Relaxed surfaces of TiSi39C40 (Cm)

Miller indices refer to the conventional cell with roughly a = 10.7 Å, b = 12.3 Å, c = 12.7 Å, beta = 98.0°. A slab's termination, or an adsorbate's site, needn't be the most stable one. Unless it was free, the lattice is the bulk crystal's, which may come from another functional.

A (010) slab (80 C, 78 Si and 2 Ti atoms), relaxed in r2SCAN with the first 80 atoms held:
160
Lattice="10.6919 0 0 -1.7818 12.6062 0 0 0 25.5045" pbc="T T F"
Si 5.343 -0.001 10.426
Si 10.689 -0.001 10.446
C 1.768 0.628 10.422
C 7.114 0.628 10.449
Si 1.779 2.527 10.434
Si 7.125 2.527 10.438
C 0.002 3.165 10.44
C 5.348 3.165 10.432
Si 0.001 5.051 10.437
Si 5.347 5.051 10.434
C 3.564 5.675 10.437
C 8.91 5.675 10.435
Si 3.565 7.562 10.435
Si 8.911 7.562 10.437
C 1.783 8.186 10.437
C 7.129 8.186 10.434
Si 1.783 10.083 10.437
Si 7.129 10.083 10.435
C 3.564 10.714 10.437
C 8.91 10.714 10.435
C 4.385 0.668 11.875
Si 2.65 0.002 11.967
Si 8.043 0.003 11.971
C 9.821 0.625 11.983
Si 4.44 2.536 11.958
Si 9.806 2.523 11.979
C 2.664 3.165 11.978
C 8.025 3.162 11.973
Si 8.022 5.049 11.977
Si 2.67 5.052 11.979
C 0.889 5.676 11.979
C 6.239 5.668 11.98
Si 0.888 7.563 11.979
Si 6.239 7.56 11.978
C -0.893 8.188 11.979
C 4.46 8.179 11.973
Si -0.893 10.082 11.979
Si 4.46 10.076 11.974
C 0.887 10.716 11.977
C 6.241 10.717 11.978
Si 0.003 0 13.522
Ti 5.346 0.057 13.522
C 1.78 0.629 13.522
C 7.255 0.668 13.522
Si 1.78 2.527 13.522
Si 7.155 2.535 13.522
C 5.346 3.129 13.522
C -0.001 3.157 13.522
Si -0.001 5.048 13.522
Si 5.346 5.039 13.522
C 3.565 5.672 13.522
C 8.91 5.674 13.522
Si 3.566 7.567 13.522
Si 8.909 7.564 13.522
C 1.776 8.181 13.522
C 7.128 8.187 13.522
Si 1.775 10.078 13.522
Si 7.129 10.084 13.522
C 3.564 10.639 13.522
C 8.911 10.716 13.522
Si 2.65 0.002 15.077
Si 8.043 0.003 15.072
C 9.821 0.625 15.061
Si 4.44 2.536 15.086
Si 9.806 2.523 15.065
C 2.664 3.165 15.065
C 8.025 3.162 15.07
Si 8.022 5.049 15.067
Si 2.67 5.052 15.065
C 0.889 5.676 15.064
C 6.239 5.668 15.064
Si 0.888 7.563 15.064
Si 6.239 7.56 15.065
C -0.893 8.188 15.064
C 4.46 8.179 15.071
Si -0.893 10.082 15.065
Si 4.46 10.076 15.069
C 0.887 10.716 15.066
C 6.241 10.717 15.066
C 4.385 0.668 15.169
Ti 10.614 0.171 7.115
C -0.003 3.144 7.339
C 5.369 3.2 7.349
C 3.574 10.756 7.332
C 1.761 0.686 7.412
C 7.132 0.698 7.414
C 3.586 5.7 7.364
C 8.927 5.695 7.361
C 1.84 8.259 7.428
C 7.19 8.271 7.425
C 8.877 10.863 7.371
Si 1.608 2.423 7.61
Si 6.948 2.438 7.612
Si -0.194 4.904 7.58
Si 5.17 4.938 7.596
Si 3.409 7.446 7.582
Si 8.755 7.447 7.587
Si 1.992 9.996 7.612
Si 7.332 10.016 7.613
Si 3.762 12.497 7.557
Si 2.665 0.014 8.849
C 4.448 0.643 8.842
Si 4.467 2.529 8.828
Si 2.674 5.056 8.841
Si 8.019 5.057 8.845
Si -0.905 10.146 8.822
Si 4.455 10.1 8.833
Si 8.045 0.024 8.888
Si 9.801 2.512 8.882
C 2.699 3.179 8.887
C 8.043 3.183 8.889
C 0.904 5.688 8.856
C 6.26 5.71 8.868
Si 0.886 7.582 8.854
Si 6.242 7.589 8.857
C -0.865 8.233 8.864
C 4.482 8.215 8.871
C 0.876 10.743 8.875
C 6.216 10.743 8.891
C 9.775 0.659 8.954
Si 0.003 0.024 16.65
C 7.109 0.654 16.635
C 0.024 3.182 16.62
C 5.369 3.183 16.631
C 3.584 5.706 16.631
C 8.931 5.709 16.631
Si 3.565 7.583 16.643
Si 8.911 7.586 16.642
C 1.808 8.219 16.627
C 7.153 8.217 16.63
C 3.545 10.747 16.627
C 8.891 10.747 16.624
Si 5.345 0.026 16.678
C 1.757 0.653 16.653
Si 1.788 2.539 16.675
Si 7.136 2.542 16.673
Si 0.001 5.059 16.66
Si 5.347 5.06 16.664
Si 1.778 10.105 16.672
Si 7.126 10.103 16.673
Si 4.266 2.441 17.916
Si 9.608 2.445 17.897
Si 2.491 4.943 17.909
Si 7.837 4.946 17.909
Si 0.733 7.452 17.918
Si 6.077 7.452 17.92
Si -0.688 9.999 17.892
Si 4.655 9.995 17.895
Si 6.404 12.505 17.94
Si 1.064 12.51 17.953
C 4.421 0.707 18.127
C 9.754 0.71 18.077
C 0.909 5.707 18.135
C 6.255 5.709 18.138
C -0.837 8.263 18.071
C 4.506 8.26 18.075
C 2.685 3.207 18.155
C 8.03 3.211 18.155
C 0.888 10.766 18.163
C 6.231 10.764 18.163

A (010) slab (80 C, 78 Si and 2 Ti atoms), relaxed in r2SCAN:
160
Lattice="10.6919 0 0 -1.7818 12.6062 0 0 0 27.0639" pbc="T T F"
C 0.044 3.261 7.329
C 8.908 10.735 7.326
C 8.923 5.721 7.378
C 1.712 0.712 7.51
C 7.153 8.255 7.462
Si -1.633 12.477 7.465
Si 1.57 2.445 7.627
Si -0.203 4.974 7.552
Si 8.714 7.44 7.585
Si 7.336 9.971 7.601
C 9.599 0.708 8.524
Si 9.651 2.579 8.676
Si 7.862 4.981 8.746
C 1.015 5.778 8.737
C 2.774 3.226 8.807
Si 6.131 7.489 8.804
C -0.853 8.226 8.839
Si -0.795 10.126 8.791
C 6.149 10.771 8.795
Si 1.021 12.53 8.784
C 7.982 3.18 8.89
C 6.189 5.684 8.912
C 0.909 10.718 8.917
C 4.465 0.678 8.968
C 4.467 8.233 9.003
Si 6.288 12.576 9.043
Si 4.418 2.407 9.119
Si 2.65 5.021 9.1
Si 0.802 7.564 9.112
Si 4.53 9.953 9.14
Ti 0.046 0.107 10.307
Si 5.354 0.023 10.421
C 7.137 0.649 10.443
Si 7.172 2.566 10.37
C 0.012 3.101 10.372
Si 5.386 5.067 10.394
C 8.9 5.673 10.402
Si 3.573 7.59 10.443
C 7.11 8.182 10.433
Si 1.754 10.127 10.398
C 8.916 10.671 10.404
C 1.94 0.664 10.464
Si 1.803 2.504 10.488
C 5.378 3.177 10.474
Si -0.061 4.998 10.477
C 3.582 5.698 10.485
Si 8.878 7.547 10.458
C 1.792 8.216 10.473
Si 7.156 10.053 10.472
C 3.548 10.745 10.469
Si 2.727 0 12.005
Si 8.035 0.003 11.996
C 4.509 0.625 12.014
C 9.788 0.65 12.019
Si 4.49 2.515 12.017
Si 9.802 2.53 11.971
C 2.705 3.167 11.995
C 8.026 3.157 11.983
Si 2.681 5.047 12.029
Si 8.02 5.046 11.958
C 0.896 5.664 11.965
C 6.236 5.67 12
Si 0.881 7.564 12.016
Si 6.231 7.557 11.975
C -0.885 8.194 11.972
C 4.444 8.188 12.017
Si -0.88 10.102 11.961
Si 4.448 10.08 12.018
C 0.908 10.719 12.003
C 6.23 10.72 11.975
Si 0.029 0.002 13.514
Si 5.374 0.002 13.549
C 1.804 0.631 13.532
C 7.15 0.631 13.532
Si 1.803 2.525 13.544
Si 7.149 2.525 13.52
C 0.022 3.159 13.508
Si 0.006 5.045 13.535
Si 5.352 5.045 13.529
C 8.917 5.676 13.511
Si 8.91 7.566 13.514
C 1.782 8.186 13.54
C 7.128 8.186 13.523
Si 1.786 10.085 13.536
Si 7.132 10.085 13.528
C 8.914 10.719 13.509
C 5.368 3.159 13.556
C 3.571 5.676 13.553
Si 3.564 7.566 13.55
C 3.568 10.719 13.555
C 4.442 0.65 15.045
C 9.855 0.625 15.05
Si 9.836 2.515 15.047
Si 8.027 5.047 15.035
Si 6.227 7.564 15.048
C -0.902 8.188 15.046
Si -0.898 10.08 15.046
Si 2.689 0.003 15.068
Si 8.073 0 15.058
Si 4.456 2.53 15.093
C 2.681 3.157 15.081
C 8.051 3.167 15.069
Si 2.674 5.046 15.106
C 0.89 5.67 15.064
C 6.242 5.664 15.099
Si 0.885 7.557 15.088
C 4.461 8.194 15.092
Si 4.466 10.102 15.103
C 0.885 10.72 15.089
C 6.253 10.719 15.061
Si 0.008 0.023 16.643
C 1.791 0.649 16.621
C 7.286 0.664 16.6
Si 7.148 2.504 16.576
C 0.032 3.177 16.59
Si 5.285 4.998 16.587
C 8.928 5.698 16.578
Si 3.532 7.547 16.606
Si 8.919 7.59 16.621
C 1.764 8.182 16.631
C 7.138 8.216 16.59
Si 1.81 10.053 16.592
C 8.894 10.745 16.595
Si 1.826 2.566 16.694
C 5.358 3.101 16.692
Si 0.04 5.067 16.67
C 3.554 5.673 16.662
Si 7.1 10.127 16.666
C 3.57 10.671 16.66
Ti 5.391 0.107 16.757
Si 9.764 2.407 17.945
Si -0.816 9.953 17.924
Si 7.996 5.021 17.964
Si 6.148 7.564 17.952
Si 0.942 12.576 18.021
C 9.811 0.678 18.096
C -0.879 8.233 18.061
C 6.255 10.718 18.147
C 2.636 3.18 18.173
C 0.843 5.684 18.152
C 4.493 8.226 18.225
C 8.12 3.226 18.256
Si 2.516 4.981 18.318
C 6.361 5.778 18.327
Si 0.785 7.489 18.259
Si 4.551 10.126 18.273
C 0.803 10.771 18.269
Si 6.367 12.53 18.28
Si 4.305 2.579 18.388
C 4.253 0.708 18.54
Si 6.916 2.445 19.437
Si 5.143 4.974 19.512
Si 3.368 7.44 19.479
Si 1.99 9.971 19.463
C 7.058 0.712 19.554
C 1.807 8.255 19.602
Si 3.713 12.477 19.599
C 5.39 3.261 19.735
C 3.577 5.721 19.686
C 3.562 10.735 19.738

A (110) slab (80 C, 78 Si and 2 Ti atoms), relaxed in r2SCAN with the first 76 atoms held:
160
Lattice="8.1652 0 0 -1.1666 12.678 0 0 0 30.5592" pbc="T T F"
C 1.165 6 11.623
C 7.576 3.47 11.684
C 5.83 0.912 11.754
Si 1.167 7.877 11.823
Si 2.914 10.419 11.754
Si 7.579 5.346 11.888
Si 5.83 2.799 11.956
C 1.165 11.011 12.158
Si 2.339 0.215 12.35
C 0.616 0.856 12.644
C 4.081 5.895 12.625
C 5.828 8.421 12.553
C 2.337 3.362 12.694
Si 4.081 7.771 12.825
Si 5.827 10.308 12.755
Si 0.589 2.703 12.938
Si 2.334 5.237 12.895
C 4.078 10.906 13.16
Si 5.225 0.111 13.354
C 6.999 5.783 13.632
C 0.591 8.312 13.563
C 5.243 3.255 13.693
C 3.48 0.696 13.763
Si 7 7.667 13.834
Si 0.59 10.198 13.765
Si 5.247 5.131 13.897
Si 3.496 2.584 13.966
C 6.999 10.722 14.159
Ti 0 0.057 14.374
C 1.75 5.671 14.637
C 3.501 8.212 14.567
C 0 3.112 14.7
C 6.291 0.627 14.788
Si 1.751 7.552 14.837
Si 3.501 10.097 14.769
Si 0 5.01 14.903
Si 6.39 2.486 14.974
C 1.753 10.691 15.173
Si 1.771 12.572 15.386
C 4.667 5.571 15.64
C 6.415 8.097 15.579
C 2.925 3.037 15.709
Si 4.666 7.448 15.842
Si 6.415 9.983 15.78
C 1.25 0.511 15.874
Si 2.92 4.913 15.909
Si 1.185 2.375 15.997
C 4.666 10.582 16.175
Si 4.657 12.462 16.381
C 7.584 5.457 16.644
C 1.166 7.998 16.576
C 5.831 2.932 16.717
C 4.093 0.369 16.795
Si -0.582 7.338 16.847
Si 1.168 9.884 16.779
Si 5.832 4.807 16.915
Si 4.086 2.258 16.983
C -0.581 10.477 17.184
Si -0.572 12.356 17.405
C 2.333 5.355 17.649
C 4.081 7.891 17.58
C 0.584 2.821 17.725
C 7 0.269 17.763
Si 2.333 7.235 17.849
Si 4.081 9.775 17.781
Si 0.584 4.698 17.921
Si 6.999 2.155 17.981
C 2.334 10.369 18.185
Si 2.335 12.249 18.387
C 6.999 7.782 18.587
C 3.5 2.71 18.72
C 5.248 5.251 18.652
C 1.766 0.155 18.799
Si 6.999 9.668 18.788
Si 3.5 4.59 18.921
Si 5.248 7.127 18.852
C 5.781 6.464 7.612
C -0.63 9.027 7.644
Si 3.898 0.346 7.683
C 4.052 3.927 7.681
C 2.416 1.337 7.843
Si 6.029 8.166 8.001
Si -0.747 10.716 8.026
Si 4.292 5.635 8.065
C 5.817 11.478 8.13
Si 2.592 3.07 8.156
Si 6.9 0.489 8.577
Si 7.048 5.589 8.603
C 2.316 8.968 8.622
C 5.24 1.214 8.688
C 6.951 3.783 8.72
Si 0.637 8.25 8.74
Si 5.266 3.127 8.831
C 0.514 6.404 8.779
Si 2.312 10.762 8.77
C 0.563 11.371 9.149
Si 1.698 0.551 9.333
C 5.217 8.774 9.543
C 3.457 6.25 9.591
C -0.028 1.167 9.726
C 1.711 3.68 9.669
Si 5.223 10.651 9.698
Si 3.464 8.14 9.769
Si -0.053 3.052 9.906
Si 1.725 5.563 9.866
C 3.501 11.258 10.166
Si 4.644 0.44 10.385
C 6.43 6.109 10.618
C 0.001 8.649 10.571
C 4.658 3.542 10.668
C 2.9 1.019 10.756
Si 6.436 7.985 10.813
Si -0.009 10.51 10.77
Si 4.674 5.425 10.865
Si 2.916 2.904 10.959
C 6.398 11.119 11.15
Si 7.57 0.314 11.348
C 2.92 8.536 11.565
Si 1.741 2.037 18.989
C 5.239 10.26 19.188
Si 5.262 12.14 19.408
C 1.768 7.67 19.586
C 6.414 2.601 19.746
C 0.015 5.138 19.666
C 4.664 0.03 19.814
Si 0.015 7.019 19.812
Si 1.745 9.565 19.804
Si 6.446 4.465 19.878
Si 4.675 1.899 19.95
C 0.009 10.14 20.216
Si -0.006 12.015 20.418
C 2.902 5.035 20.637
C 4.666 7.601 20.569
C 1.148 2.555 20.767
C 6.445 12.652 20.761
Si 2.959 6.904 20.871
Si 4.687 9.515 20.857
Si 7.599 1.807 21.044
Si 1.152 4.436 21.046
C 2.904 10.037 21.254
C -0.634 7.45 21.503
Si 2.887 11.909 21.502
Si 5.907 6.778 21.58
C 1.177 12.567 21.72
Si 2.367 1.621 21.77
Si 4.092 4.265 21.752
C 5.777 4.959 21.812
C 4.029 2.443 21.854
Si -0.64 9.325 21.852
C 5.856 10.025 22.155
C 2.543 7.224 22.566
Ti 5.956 11.855 22.647
Si 5.408 1.532 22.733
C 7.003 2.324 22.749
Si 7.198 4.099 22.718
C 0.536 5.018 22.706
Si 2.199 8.986 22.651
Si 0.737 6.931 22.755
C 4.098 12.473 22.757
C 0.522 8.901 23.226

A (110) slab (80 C, 78 Si and 2 Ti atoms), relaxed in r2SCAN with the first 76 atoms held:
160
Lattice="8.1652 0 0 -1.1666 12.678 0 0 0 30.5592" pbc="T T F"
C 1.165 6 11.623
C 7.576 3.47 11.684
C 5.83 0.912 11.754
Si 1.167 7.877 11.823
Si 2.914 10.419 11.754
Si 7.579 5.346 11.888
Si 5.83 2.799 11.956
C 1.165 11.011 12.158
Si 2.339 0.215 12.35
C 0.616 0.856 12.644
C 4.081 5.895 12.625
C 5.828 8.421 12.553
C 2.337 3.362 12.694
Si 4.081 7.771 12.825
Si 5.827 10.308 12.755
Si 0.589 2.703 12.938
Si 2.334 5.237 12.895
C 4.078 10.906 13.16
Si 5.225 0.111 13.354
C 6.999 5.783 13.632
C 0.591 8.312 13.563
C 5.243 3.255 13.693
C 3.48 0.696 13.763
Si 7 7.667 13.834
Si 0.59 10.198 13.765
Si 5.247 5.131 13.897
Si 3.496 2.584 13.966
C 6.999 10.722 14.159
Ti 0 0.057 14.374
C 1.75 5.671 14.637
C 3.501 8.212 14.567
C 0 3.112 14.7
C 6.291 0.627 14.788
Si 1.751 7.552 14.837
Si 3.501 10.097 14.769
Si 0 5.01 14.903
Si 6.39 2.486 14.974
C 1.753 10.691 15.173
Si 1.771 12.572 15.386
C 4.667 5.571 15.64
C 6.415 8.097 15.579
C 2.925 3.037 15.709
Si 4.666 7.448 15.842
Si 6.415 9.983 15.78
C 1.25 0.511 15.874
Si 2.92 4.913 15.909
Si 1.185 2.375 15.997
C 4.666 10.582 16.175
Si 4.657 12.462 16.381
C 7.584 5.457 16.644
C 1.166 7.998 16.576
C 5.831 2.932 16.717
C 4.093 0.369 16.795
Si -0.582 7.338 16.847
Si 1.168 9.884 16.779
Si 5.832 4.807 16.915
Si 4.086 2.258 16.983
C -0.581 10.477 17.184
Si -0.572 12.356 17.405
C 2.333 5.355 17.649
C 4.081 7.891 17.58
C 0.584 2.821 17.725
C 7 0.269 17.763
Si 2.333 7.235 17.849
Si 4.081 9.775 17.781
Si 0.584 4.698 17.921
Si 6.999 2.155 17.981
C 2.334 10.369 18.185
Si 2.335 12.249 18.387
C 6.999 7.782 18.587
C 3.5 2.71 18.72
C 5.248 5.251 18.652
C 1.766 0.155 18.799
Si 6.999 9.668 18.788
Si 3.5 4.59 18.921
Si 5.248 7.127 18.852
C 5.792 6.46 7.629
C -0.628 9.025 7.64
Si 3.898 0.35 7.691
C 4.057 3.927 7.685
C 2.416 1.338 7.842
Si 6.031 8.163 8.002
Si -0.743 10.713 8.025
Si 4.299 5.636 8.07
C 5.82 11.476 8.131
Si 2.595 3.073 8.156
Si 6.904 0.487 8.578
C 2.317 8.975 8.628
C 5.244 1.213 8.689
C 6.959 3.79 8.731
Si 7.038 5.612 8.693
Si 0.646 8.232 8.713
Si 5.273 3.126 8.831
C 0.533 6.392 8.76
Si 2.316 10.77 8.773
C 0.564 11.37 9.149
Si 1.7 0.55 9.334
C 5.219 8.775 9.544
C 3.462 6.249 9.597
C -0.025 1.164 9.728
C 1.718 3.678 9.671
Si 5.225 10.65 9.7
Si 3.468 8.138 9.774
Si -0.044 3.048 9.905
Si 1.732 5.564 9.86
C 3.503 11.26 10.169
Si 4.646 0.441 10.387
C 6.425 6.104 10.612
C 0.003 8.641 10.566
C 4.662 3.544 10.669
C 2.902 1.019 10.756
Si 6.432 7.972 10.816
Si -0.008 10.506 10.768
Si 4.68 5.432 10.873
Si 2.92 2.905 10.96
C 6.401 11.117 11.151
Si 7.571 0.313 11.349
C 2.92 8.538 11.565
Si 1.74 2.037 18.989
C 5.239 10.261 19.189
Si 5.263 12.141 19.407
C 1.768 7.671 19.586
C 6.414 2.601 19.746
C 0.015 5.138 19.667
C 4.664 0.03 19.815
Si 0.015 7.02 19.811
Si 1.744 9.565 19.803
Si 4.676 1.899 19.949
Si 6.447 4.465 19.876
C 0.008 10.14 20.216
Si -0.006 12.016 20.417
C 2.903 5.036 20.639
C 4.666 7.602 20.57
C 1.148 2.556 20.767
C 6.445 12.652 20.761
Si 2.959 6.906 20.871
Si 4.687 9.516 20.857
Si 7.599 1.808 21.044
Si 1.152 4.437 21.047
C 2.904 10.038 21.253
C -0.634 7.451 21.504
Si 2.886 11.91 21.502
Si 5.907 6.778 21.58
Si 4.096 4.261 21.746
C 1.176 12.567 21.721
Si 2.366 1.621 21.771
C 5.778 4.959 21.81
C 4.029 2.443 21.856
Si -0.64 9.326 21.851
C 5.856 10.026 22.156
C 2.54 7.227 22.565
Ti 5.956 11.855 22.647
Si 5.409 1.532 22.734
C 7.003 2.324 22.75
Si 7.199 4.099 22.719
C 0.536 5.019 22.708
Si 2.198 8.988 22.65
Si 0.736 6.932 22.756
C 4.098 12.473 22.757
C 0.521 8.903 23.227

A (100) slab (80 C, 78 Si and 2 Ti atoms), relaxed in r2SCAN with the first 80 atoms held:
160
Lattice="12.3436 0 0 0 12.7315 0 0 0 24.3196" pbc="T T F"
C 0 5.865 9.999
C 3.085 5.868 9.999
C 6.172 5.867 9.998
C 9.259 5.868 9.999
C 1.647 0.796 10.111
C 10.697 0.796 10.111
C 4.633 0.741 10.194
C 7.711 0.741 10.194
Si 0 7.742 10.265
Si 3.087 7.737 10.263
Si 6.172 7.739 10.262
Si 9.257 7.737 10.263
Si 1.564 2.638 10.427
Si 4.629 2.622 10.444
Si 7.715 2.622 10.444
Si 10.779 2.638 10.427
C 0 10.783 10.694
C 3.085 10.858 10.704
C 6.172 10.859 10.705
C 9.258 10.858 10.704
Si 3.096 0 10.966
Si 6.172 0 10.971
Si 9.248 0 10.966
Ti 0 0.057 10.977
C 1.549 8.223 11.237
C 4.629 8.232 11.231
C 7.714 8.232 11.231
C 10.795 8.223 11.237
C 0 3.099 11.407
C 3.09 3.134 11.414
C 6.172 3.126 11.41
C 9.254 3.134 11.414
Si 1.548 10.101 11.502
Si 4.629 10.108 11.495
Si 7.715 10.108 11.495
Si 10.796 10.101 11.502
Si 0 4.989 11.674
Si 3.087 5.001 11.676
Si 6.172 4.998 11.674
Si 9.256 5.001 11.676
C 1.542 5.487 12.646
C 4.629 5.496 12.643
C 7.714 5.496 12.643
C 10.802 5.487 12.646
C 3.072 0.374 12.807
C 6.172 0.374 12.819
C 9.271 0.374 12.807
Si 1.544 7.36 12.911
Si 4.629 7.364 12.907
Si 7.714 7.364 12.907
Si 10.8 7.36 12.911
C 0 0.394 12.953
Si 0 2.257 13.115
Si 3.084 2.253 13.084
Si 6.172 2.253 13.085
Si 9.26 2.253 13.084
C 4.627 10.487 13.347
C 7.716 10.487 13.347
C 1.544 10.486 13.355
C 10.799 10.486 13.355
Si 1.55 12.357 13.64
Si 4.617 12.363 13.593
Si 7.727 12.363 13.593
Si 10.793 12.357 13.64
C 0 7.857 13.879
C 3.087 7.856 13.88
C 6.172 7.852 13.872
C 9.256 7.856 13.88
C 4.628 2.761 14.05
C 7.715 2.761 14.05
C 1.549 2.756 14.064
C 10.795 2.756 14.064
Si 0 9.736 14.146
Si 3.087 9.734 14.145
Si 6.172 9.731 14.137
Si 9.256 9.734 14.145
Si 1.545 4.624 14.325
Si 4.629 4.629 14.319
Si 7.715 4.629 14.319
Si 10.799 4.624 14.325
C 0.692 6.502 7.544
C 11.651 6.502 7.544
C 0 1.142 7.645
C 3.099 1.165 7.605
C 9.245 1.165 7.605
C 5.477 6.5 7.551
C 6.866 6.5 7.551
C 6.172 1.139 7.67
Si 1.447 8.256 7.695
Si 4.728 8.251 7.702
Si 7.616 8.251 7.702
Si 10.897 8.256 7.695
Si 0 2.825 7.972
Si 3.093 2.842 7.966
Si 6.172 2.823 7.984
Si 9.251 2.842 7.966
C 1.553 11.219 8.121
C 4.619 11.223 8.141
C 7.725 11.223 8.141
C 10.791 11.219 8.121
Si 1.567 0.337 8.161
Si 4.617 0.338 8.202
Si 7.726 0.338 8.202
Si 10.777 0.337 8.161
C 3.084 8.558 8.527
C 9.259 8.558 8.527
C 1.545 3.58 8.675
C 4.632 3.571 8.694
C 7.712 3.571 8.694
C 10.799 3.58 8.675
C 0 8.78 8.689
C 6.172 8.787 8.698
Si 3.084 10.513 8.798
Si 9.26 10.513 8.798
Si 0 10.605 8.828
Si 6.172 10.607 8.844
Si 1.487 5.412 8.988
Si 4.686 5.407 8.991
Si 7.658 5.407 8.991
Si 10.857 5.412 8.988
C 0 5.125 15.292
C 6.172 5.095 15.27
C 3.099 5.152 15.334
C 9.244 5.152 15.334
C 4.564 0.037 15.37
C 7.779 0.037 15.37
C 1.571 0.047 15.548
C 10.773 0.047 15.548
Si 0 6.979 15.612
Si 3.098 7.012 15.62
Si 6.172 6.975 15.625
Si 9.245 7.012 15.62
Si 4.589 1.87 15.727
Si 7.754 1.87 15.727
Si 1.534 1.955 15.799
Si 10.81 1.955 15.799
C 0 10.218 16.126
C 3.093 10.178 16.081
C 9.25 10.178 16.081
Si 0 12.079 16.149
C 6.172 10.282 16.152
Si 3.149 12.042 16.229
Si 9.195 12.042 16.229
C 1.54 7.579 16.397
C 4.638 7.583 16.415
C 7.706 7.583 16.415
C 10.804 7.579 16.397
Si 4.669 9.31 16.539
Si 7.675 9.31 16.539
Ti 6.172 12.52 16.541
C 0 2.449 16.617
C 3.106 2.444 16.615
C 9.237 2.444 16.615
Si 1.552 9.291 16.554
Si 10.791 9.291 16.554
C 6.172 2.094 16.655
Si 6.172 3.975 16.846
Si 3.603 4.124 16.861
Si 8.74 4.124 16.861
Si 0 4.222 17.025
